Relaxed structures from a DFT study of these cases:
- the reaction O-H* + Hf(OtBu)4 → O-Hf(OtBu)3* + tBuOH (Hf(OtBu)4 = tetrakis(tert-butoxo)hafnium) at a full inhibitor layer of acetic acid (bound by AcOH + OH* → C2H3O2* + H2O; 3.4 per nm²), less one molecule per cell, on amorphous SiO2 with 4.1 OH per nm²
- tetrakis(tert-butoxo)hafnium adsorbed on a full inhibitor layer of acetic acid (bound by AcOH + OH* → C2H3O2* + H2O; 3.4 per nm²), less one molecule per cell, on amorphous SiO2 with 4.1 OH per nm²
- the reaction [C2H3O2]* + Hf(OtBu)4 → OtBu* + [C2H3O2]Hf(OtBu)3 (Hf(OtBu)4 = tetrakis(tert-butoxo)hafnium) at a full inhibitor layer of acetic acid (bound by AcOH + OH* → C2H3O2* + H2O; 3.4 per nm²), less one molecule per cell, on amorphous SiO2 with 4.1 OH per nm²
- the reaction [C2H3O2]* + Hf(OtBu)4 → OtBu* + [C2H3O2]Hf(OtBu)3 (Hf(OtBu)4 = tetrakis(tert-butoxo)hafnium) at a full inhibitor layer of acetic acid (bound by AcOH + OH* → C2H3O2* + H2O; 3.4 per nm²) on amorphous SiO2 with 4.1 OH per nm²
- the reaction O-H* + Hf(OtBu)4 → O-Hf(OtBu)3* + tBuOH (Hf(OtBu)4 = tetrakis(tert-butoxo)hafnium) at a full inhibitor layer of acetic acid (bound by AcOH + OH* → C2H3O2* + H2O; 3.4 per nm²) on amorphous SiO2 with 4.1 OH per nm²
- tetrakis(tert-butoxo)hafnium adsorbed on a full inhibitor layer of acetic acid (bound by AcOH + OH* → C2H3O2* + H2O; 3.4 per nm²) on amorphous SiO2 with 4.1 OH per nm²

They can include metastable forms and reference structures, such as a clean host or a free molecule. Learned potentials proposed many of the starting structures, and made any amorphous part.

A slab (C20H46HfO67Si29), relaxed in r2SCAN+rVV10 with the first 34 atoms held:
163
Lattice="12.0481 0 0 -0.1842 12.0409 0 0 0 32.5" pbc="T T F"
H 6.495 8.504 6
H 1.397 2.37 6.221
H 5.891 4.253 6.189
H 11.44 11.547 6.236
O 0.269 11.591 6.618
O 0.771 2.226 6.933
O 8.161 3.645 7.092
H 10.633 4.226 7.212
Si 6.606 3.958 7.436
Si 6.571 8.685 7.449
Si 0.771 0.764 7.654
O 7.192 10.182 7.744
H 2.94 4.14 7.884
Si 9.444 3.98 8.027
O 5.941 2.668 8.148
O 7.549 7.546 8.092
O 5.076 8.57 8.086
O 2.237 0.405 8.21
O 6.488 5.182 8.481
O 9.145 0.083 8.704
O 11.695 0.874 8.784
O 9.067 5.368 8.81
O 3.884 10.753 8.875
O 9.703 2.679 8.951
Si 7.654 6.183 8.968
Si 7.948 10.878 9.001
Si 3.326 0.06 9.347
Si 10.2 1.178 9.301
Si 4.285 9.267 9.312
O 8.806 9.659 9.647
O 2.968 8.441 9.835
O 6.863 11.426 10.101
O 5.329 9.28 10.562
O 2.308 11.819 10.685
Si 3.001 4.294 9.328
O 3.036 5.891 9.44
O 4.475 1.159 9.659
Si 5.353 2.517 9.655
O 4.362 3.735 9.992
O 1.782 3.617 10.156
O 7.314 6.461 10.523
Si 2.869 7.015 10.554
O 6.539 2.657 10.756
O 10.313 1.082 10.909
O 1.417 6.79 11.236
Si 9.202 9.486 11.22
O 10.678 10.029 11.505
O 11.721 3.236 11.563
O 4.146 7.02 11.569
Si 1.284 3.307 11.672
O 9.009 7.972 11.745
Si 7.093 11.472 11.712
O 9.035 3.156 11.776
Si 4.973 8.395 11.911
Si 10.441 2.33 11.954
Si 7.582 2.463 11.972
Si 7.671 7.084 11.963
Si 1.995 0.293 12.131
O 7.853 0.878 12.085
O 8.187 10.374 12.095
O 1.981 1.929 12.209
O 0.303 11.845 12.347
O 6.405 7.955 12.525
O 1.662 4.584 12.638
Si 1.147 6.13 12.69
O 5.86 11.2 12.731
Si 11.391 10.649 12.82
O 3.968 9.221 12.865
O 7.964 5.932 13.048
O 11.648 6.211 13.203
O 2.728 11.589 13.249
O 0.229 9.396 13.348
O 10.716 1.811 13.444
O 7.014 2.872 13.443
O 1.895 7.172 13.704
Si 3.339 10.254 13.945
O 10.352 11.279 13.902
H 5.536 4.789 14.124
H 5.147 6.486 14.343
Si 1.117 8.478 14.335
Si 5.874 11.342 14.367
Si 8.519 5.66 14.535
Si 10.254 0.733 14.567
O 9.167 4.192 14.6
O 6.071 0.855 14.733
Si 7.29 1.906 14.734
O 8.658 1.066 14.776
Si 11.27 6.508 14.765
C 5.179 5.521 14.852
O 9.691 6.739 14.916
O 2.273 9.458 14.875
O 4.518 10.703 14.938
O 7.154 10.482 14.95
H 2.751 1.283 15.211
H 4.185 5.253 15.199
O 0.033 7.794 15.347
H 3.904 2.607 15.395
H 2.156 2.933 15.473
H 9.266 3.777 15.495
O 11.84 5.173 15.538
C 2.941 2.221 15.737
O 7.409 5.922 15.701
H 9.515 9.887 15.865
O 10.982 0.848 15.961
C 6.116 5.606 16.013
O 7.05 2.763 16.123
C 7.566 10.636 16.245
H 8.39 8.701 16.5
C 8.707 9.743 16.584
O 11.963 3.346 16.706
C 11.619 4.509 16.672
H 0.346 9.847 16.81
O 9.065 3.16 16.997
O 7.036 11.423 16.988
H 3.861 0.013 17.105
C 2.965 1.976 17.243
C 7.892 2.889 17.168
O 5.819 5.463 17.165
H 5.025 1.32 17.263
H 1.779 10.74 17.349
H 10.102 5.767 17.479
C 4.05 0.967 17.597
O 1.715 1.427 17.634
C 1.059 9.97 17.627
H 9.05 9.961 17.59
Hf 11.862 1.274 17.742
H 4.115 3.757 17.718
H 2.363 3.98 17.777
C 11.017 5.264 17.801
H 1.593 9.027 17.77
C 3.174 3.282 18
H 11.721 6.043 18.112
H 6.909 1.644 18.542
C 7.257 2.679 18.489
H 10.766 8.963 18.46
O 11.592 11.55 18.55
H 6.385 3.329 18.575
H 10.808 4.579 18.616
H 4.081 0.803 18.677
C 0.294 10.389 18.873
H 3.18 3.095 19.076
O 11.086 2.293 19.233
H 7.976 2.877 19.276
C 11.379 9.286 19.303
H -0.116 8.42 19.676
H 1.904 11.547 19.719
C 1.261 10.714 20.008
H 10.721 9.642 20.098
H 1.893 9.852 20.234
H 10.662 0.171 20.741
C 11.062 2.288 20.655
H 9.435 3.722 20.714
H 9.211 1.178 20.771
H 0.92 1.278 20.818
H 1.03 3.043 20.798
H 11.046 4.448 20.845
H 0.713 10.986 20.913
C 10.238 1.096 21.133
C 10.433 3.593 21.138
C 0.449 2.197 21.169
H 10.216 1.046 22.224
H 10.345 3.599 22.226
H 0.481 2.205 22.261

A slab (C24H56HfO68Si29), relaxed in r2SCAN+rVV10 with the first 34 atoms held:
178
Lattice="12.0481 0 0 -0.1842 12.0409 0 0 0 32.5" pbc="T T F"
H 6.495 8.504 6
H 1.397 2.37 6.221
H 5.891 4.253 6.189
H 11.44 11.547 6.236
O 0.269 11.591 6.618
O 0.771 2.226 6.933
O 8.161 3.645 7.092
H 10.633 4.226 7.212
Si 6.606 3.958 7.436
Si 6.571 8.685 7.449
Si 0.771 0.764 7.654
O 7.192 10.182 7.744
H 2.94 4.14 7.884
Si 9.444 3.98 8.027
O 5.941 2.668 8.148
O 7.549 7.546 8.092
O 5.076 8.57 8.086
O 2.237 0.405 8.21
O 6.488 5.182 8.481
O 9.145 0.083 8.704
O 11.695 0.874 8.784
O 9.067 5.368 8.81
O 3.884 10.753 8.875
O 9.703 2.679 8.951
Si 7.654 6.183 8.968
Si 7.948 10.878 9.001
Si 3.326 0.06 9.347
Si 10.2 1.178 9.301
Si 4.285 9.267 9.312
O 8.806 9.659 9.647
O 2.968 8.441 9.835
O 6.863 11.426 10.101
O 5.329 9.28 10.562
O 2.308 11.819 10.685
Si 3.008 4.322 9.336
O 3.021 5.913 9.515
O 4.477 1.163 9.666
Si 5.364 2.52 9.671
O 4.369 3.743 9.988
O 1.776 3.662 10.158
O 7.274 6.476 10.505
Si 2.832 7.045 10.624
O 6.526 2.654 10.823
O 10.344 1.089 10.9
Si 9.21 9.45 11.201
O 1.409 6.801 11.374
O 10.729 9.932 11.351
O 11.744 3.27 11.598
O 4.105 7.086 11.647
Si 1.308 3.357 11.68
O 8.993 7.943 11.736
Si 7.137 11.481 11.711
O 9.079 3.165 11.755
Si 10.48 2.33 11.946
Si 4.967 8.445 11.944
Si 7.639 2.457 11.993
Si 7.639 7.073 11.951
Si 1.994 0.349 12.099
O 7.939 0.876 12.051
O 8.215 10.36 12.083
O 2.018 1.974 12.168
O 0.283 11.926 12.219
O 6.401 7.971 12.536
Si 11.497 10.606 12.598
O 1.713 4.59 12.69
O 5.924 11.293 12.778
Si 1.184 6.127 12.852
O 4.016 9.332 12.908
O 7.886 5.856 12.984
O 0.535 9.463 12.994
O 2.707 11.689 13.249
O 10.755 1.745 13.415
O 7.228 2.813 13.536
O 11.737 6.088 13.504
O 10.389 11.118 13.662
O 1.924 7.224 13.819
Si 3.34 10.377 13.958
H 5.569 4.529 14.23
H 5.183 6.237 14.162
Si 1.155 8.616 14.223
Si 10.381 0.522 14.42
Si 8.569 5.709 14.438
Si 5.911 11.406 14.413
O 9.395 4.32 14.538
H 1.227 1.979 14.672
O 9.564 6.979 14.654
O 8.831 0.865 14.793
Si 7.553 1.834 14.811
H 2.832 2.776 14.812
C 5.212 5.37 14.827
O 6.254 0.884 14.902
Si 11.161 6.787 14.88
O 2.259 9.589 14.883
O 7.034 10.39 15.038
O 4.487 10.895 14.955
O 11.902 8.221 15.102
H 4.217 5.175 15.224
H 10.036 4.194 15.252
C 1.976 2.379 15.353
O 7.467 5.794 15.642
O 11.37 0.405 15.653
H 2.3 1.543 15.981
C 6.146 5.646 15.958
O 7.53 2.753 16.184
C 1.358 3.423 16.243
O 11.395 5.903 16.213
H 7.889 8.308 16.204
C 7.255 10.33 16.397
O 1.923 4.472 16.515
H 11.224 0.558 16.614
O 0.179 3.081 16.716
H 6.273 8.526 16.848
C 7.292 8.923 16.874
O 5.822 5.762 17.109
H 9.978 8.094 17.084
O 7.369 11.317 17.072
O 9.544 2.703 17.162
C 8.333 2.898 17.232
H 0.926 11.111 17.181
H 0.501 8.293 17.312
H 10.635 10.25 17.313
H 9.199 6.557 17.492
H 1.423 6.78 17.497
C 11.351 6.481 17.558
C 10.035 7.219 17.728
C 0.54 7.335 17.82
H 3.422 3.141 17.912
H 7.665 8.873 17.893
H 7.086 4.279 18.227
O 11.307 0.631 18.267
H 10.485 4.705 18.34
C 0.953 11.182 18.271
C 7.615 3.347 18.446
H 0.272 4.801 18.429
C 10.633 10.359 18.4
H 3.457 1.477 18.546
C 11.367 5.326 18.533
Hf 11.506 2.542 18.561
H 1.618 12 18.552
H 6.854 2.601 18.684
H 1.361 10.25 18.668
H 9.62 10.609 18.723
C 3.536 2.533 18.809
H 9.919 7.553 18.76
H 10.927 9.412 18.845
C 11.604 11.442 18.822
H 0.624 7.525 18.893
H 4.535 2.709 19.213
H 2.442 4.969 19.208
H 8.315 3.457 19.265
O 1.191 2.619 19.355
H 11.279 5.695 19.552
C 2.491 2.912 19.855
O 10.386 2.919 20.125
C 2.564 4.41 20.138
C 11.633 11.565 20.341
H 0.436 0.333 20.643
H 3.534 4.672 20.566
H 10.631 11.775 20.72
H 1.783 4.703 20.842
H -0.059 10.637 20.792
H 2.66 1.032 20.91
H 8.716 4.807 20.946
C 2.708 2.101 21.129
H 7.98 2.347 21.185
C 9.991 3.121 21.467
H 10.337 5.261 21.499
H 9.182 1.122 21.605
H 3.69 2.318 21.553
C 9.512 4.563 21.652
C 8.861 2.146 21.797
H 1.949 2.338 21.874
H -0.041 3.529 22.109
H 11.531 1.832 22.269
C 11.187 2.862 22.378
H 9.128 4.712 22.663
H 8.573 2.229 22.847
H 10.927 3.034 23.425

A slab (C10H26O63Si29), relaxed in r2SCAN+rVV10 with the first 34 atoms held:
128
Lattice="12.0481 0 0 -0.1842 12.0409 0 0 0 32.5" pbc="T T F"
H 6.495 8.504 6
H 1.397 2.37 6.221
H 5.891 4.253 6.189
H 11.44 11.547 6.236
O 0.269 11.591 6.618
O 0.771 2.226 6.933
O 8.161 3.645 7.092
H 10.633 4.226 7.212
Si 6.606 3.958 7.436
Si 6.571 8.685 7.449
Si 0.771 0.764 7.654
O 7.192 10.182 7.744
H 2.94 4.14 7.884
Si 9.444 3.98 8.027
O 5.941 2.668 8.148
O 7.549 7.546 8.092
O 5.076 8.57 8.086
O 2.237 0.405 8.21
O 6.488 5.182 8.481
O 9.145 0.083 8.704
O 11.695 0.874 8.784
O 9.067 5.368 8.81
O 3.884 10.753 8.875
O 9.703 2.679 8.951
Si 7.654 6.183 8.968
Si 7.948 10.878 9.001
Si 3.326 0.06 9.347
Si 10.2 1.178 9.301
Si 4.285 9.267 9.312
O 8.806 9.659 9.647
O 2.968 8.441 9.835
O 6.863 11.426 10.101
O 5.329 9.28 10.562
O 2.308 11.819 10.685
Si 3.002 4.298 9.33
O 3.011 5.893 9.466
O 4.472 1.164 9.662
Si 5.355 2.521 9.658
O 4.368 3.745 9.988
O 1.79 3.598 10.151
O 7.311 6.458 10.521
Si 2.849 7.024 10.577
O 6.536 2.663 10.768
O 10.34 1.095 10.905
Si 9.2 9.481 11.217
O 1.407 6.787 11.285
O 10.688 10.006 11.48
O 11.739 3.268 11.58
O 4.132 7.039 11.586
Si 1.307 3.313 11.674
O 9.007 7.969 11.741
Si 7.105 11.487 11.713
O 9.051 3.176 11.759
Si 10.457 2.353 11.934
Si 4.975 8.405 11.92
O 7.899 0.888 12.047
Si 7.603 2.469 11.967
Si 7.673 7.078 11.962
Si 2.004 0.29 12.133
O 8.192 10.379 12.093
O 1.976 1.924 12.217
O 0.318 11.82 12.341
O 6.408 7.952 12.522
O 1.73 4.575 12.64
O 5.876 11.266 12.748
Si 1.187 6.116 12.752
Si 11.42 10.606 12.789
O 3.996 9.249 12.888
O 7.979 5.918 13.035
O 0.244 9.354 13.327
O 2.743 11.61 13.255
O 10.723 1.803 13.418
O 11.737 6.101 13.377
O 7.07 2.866 13.453
O 1.95 7.195 13.716
H 5.746 4.748 13.946
O 10.375 11.238 13.868
Si 3.354 10.281 13.964
H 5.096 6.375 14.083
Si 1.142 8.48 14.349
Si 5.889 11.383 14.391
Si 10.236 0.682 14.479
Si 8.56 5.701 14.526
O 9.196 4.215 14.629
C 5.249 5.439 14.624
O 8.664 1.008 14.724
O 6.105 0.888 14.804
Si 7.341 1.923 14.763
H 4.281 5.051 14.925
Si 11.307 6.48 14.926
O 9.718 6.787 14.878
O 2.271 9.497 14.888
O 7.15 10.471 14.931
O 4.526 10.751 14.954
H 9.894 4.104 15.293
O 0.093 7.81 15.396
H 1.996 4.458 15.469
O 7.397 5.955 15.649
H 9.444 9.606 15.742
C 6.065 5.721 15.844
O 11.006 0.772 15.889
O 11.552 5.234 15.922
O 7.179 2.825 16.128
H 2.124 6.132 16.059
C 7.598 10.544 16.223
C 1.905 5.103 16.346
H 8.232 8.535 16.413
H 10.573 1.363 16.523
H 0.395 2.85 16.549
C 8.66 9.536 16.496
C 0.519 4.964 16.952
O 5.621 5.795 16.956
O 7.152 11.345 17.003
H 2.663 4.801 17.071
O 9.17 2.605 17.151
C 7.995 2.89 17.206
C 0.277 3.533 17.391
H 9.065 9.686 17.492
H 11.321 3.422 17.799
H 0.465 6.966 17.783
C 0.302 5.936 18.101
H 1 3.256 18.16
H 6.836 4.341 18.223
C 7.282 3.364 18.422
H 11.335 5.84 18.489
H 6.461 2.677 18.638
H 1.002 5.713 18.908
H 7.968 3.411 19.262

A molecule (C14H30HfO5), relaxed in r2SCAN+rVV10:
50
C14H30HfO5
C 0.97 -1.174 -4.78
C 0.552 -0.829 -3.391
O -0.668 -0.756 -3.064
O 1.433 -0.615 -2.489
H 1.364 -2.193 -4.778
H 1.778 -0.517 -5.097
H 0.128 -1.116 -5.463
Hf -0.112 -0.265 -0.951
C -3.127 2.48 -0.399
C -1.606 2.574 -0.341
C -1.125 2.69 1.102
C -1.102 3.749 -1.172
O -1.074 1.386 -0.902
H -3.589 3.379 0.012
H -3.454 2.359 -1.433
H -3.471 1.618 0.174
H -1.501 3.603 1.567
H -1.473 1.835 1.686
H -0.034 2.704 1.134
H -0.012 3.789 -1.141
H -1.415 3.633 -2.211
H -1.496 4.693 -0.793
C -0.246 -3.271 1.424
C -1.453 -2.447 0.987
C -2.629 -3.349 0.632
C -1.841 -1.45 2.075
O -1.099 -1.721 -0.18
H -0.471 -3.852 2.321
H 0.047 -3.959 0.629
H 0.595 -2.609 1.638
H -2.348 -4.032 -0.171
H -3.474 -2.748 0.292
H -2.944 -3.937 1.497
H -2.137 -1.962 2.992
H -0.994 -0.797 2.3
H -2.677 -0.834 1.736
C 3.129 1.509 0.296
C 2.564 0.222 0.889
C 2.403 0.347 2.401
C 3.451 -0.967 0.533
O 1.282 0.004 0.335
H 4.12 1.725 0.699
H 3.207 1.414 -0.789
H 2.471 2.349 0.526
H 3.366 0.526 2.883
H 1.975 -0.57 2.811
H 1.734 1.176 2.64
H 4.456 -0.842 0.943
H 3.523 -1.066 -0.551
H 3.026 -1.888 0.938
